Relaxed crystal structures

CrTiO4 (P21/c), relaxed in r2SCAN:
{"group": "P2_1/c", "cell": {"a": 5.385, "b": 4.504, "c": 5.355, "beta": 113.84}, "sites": [["Cr", "2a", 0, 0, 0], ["Ti", "2d", 0.5, 0, 0.5], ["O", "4e", 0.1454, 0.2047, 0.3463], ["O", "4e", 0.3449, 0.6939, 0.6486]]}

TiWO4 (P2/c), relaxed in r2SCAN:
{"group": "P2/c", "cell": {"a": 4.704, "b": 5.596, "c": 4.84, "beta": 93.11}, "sites": [["W", "2e", 0, 0.1203, 0.25], ["Ti", "2f", 0.5, 0.643, 0.25], ["O", "4g", 0.2497, 0.8632, 0.4108], ["O", "4g", 0.2667, 0.3699, 0.4101]]}

TiWO4 (P-1), no spin, relaxed in r2SCAN:
{"group": "P-1", "cell": {"a": 4.633, "b": 5.529, "c": 4.974, "alpha": 92.66, "beta": 93.79, "gamma": 87.89}, "sites": [["W", "2i", 0.0059, 0.1281, 0.2094], ["Ti", "2i", 0.4839, 0.655, 0.2665], ["O", "2i", 0.2182, 0.8756, 0.4375], ["O", "2i", 0.7351, 0.8598, 0.0968], ["O", "2i", 0.2823, 0.3715, 0.397], ["O", "2i", 0.7364, 0.3798, 0.0933]]}

TiWO4 (P21/m), relaxed in r2SCAN:
{"group": "P2_1/m", "cell": {"a": 9.81, "b": 8.442, "c": 4.678, "beta": 89.61}, "sites": [["W", "2e", 0.6325, 0.25, 0.0151], ["W", "4f", 0.8589, 0.4022, 0.0085], ["Ti", "2e", 0.8948, 0.75, 0.5367], ["Ti", "4f", 0.6292, 0.579, 0.4552], ["O", "2e", 0.9551, 0.25, 0.7479], ["O", "4f", 0.6972, 0.4263, 0.7689], ["O", "2e", 0.4523, 0.25, 0.7586], ["O", "4f", 0.4618, 0.5889, 0.7216], ["O", "2e", 0.7136, 0.75, 0.6774], ["O", "4f", 0.9584, 0.5865, 0.7795], ["O", "2e", 0.213, 0.75, 0.6911], ["O", "4f", 0.1984, 0.4258, 0.7203]]}

HfWO4 (P-1), no spin, relaxed in r2SCAN:
{"group": "P-1", "cell": {"a": 5.138, "b": 4.813, "c": 5.651, "alpha": 91.77, "beta": 93.23, "gamma": 84.31}, "sites": [["W", "2i", 0.2049, -0.0045, 0.1232], ["Hf", "2i", 0.2668, 0.5248, 0.6678], ["O", "2i", 0.1059, 0.2619, 0.3753], ["O", "2i", 0.0855, 0.2565, 0.8595], ["O", "2i", 0.3862, 0.7255, 0.3732], ["O", "2i", 0.4488, 0.7857, 0.8942]]}

TiWO4 (P21), relaxed in r2SCAN:
{"group": "P2_1", "cell": {"a": 5.791, "b": 4.732, "c": 5.571, "beta": 121.59}, "sites": [["W", "2a", 0.2328, 0.99, 0.7647], ["Ti", "2a", 0.7669, 0.0289, 0.7327], ["O", "2a", 0.1135, 0.2388, 0.9601], ["O", "2a", 0.8801, 0.7922, 0.5268], ["O", "2a", 0.4141, 0.7245, 0.0484], ["O", "2a", 0.6073, 0.3228, 0.4505]]}
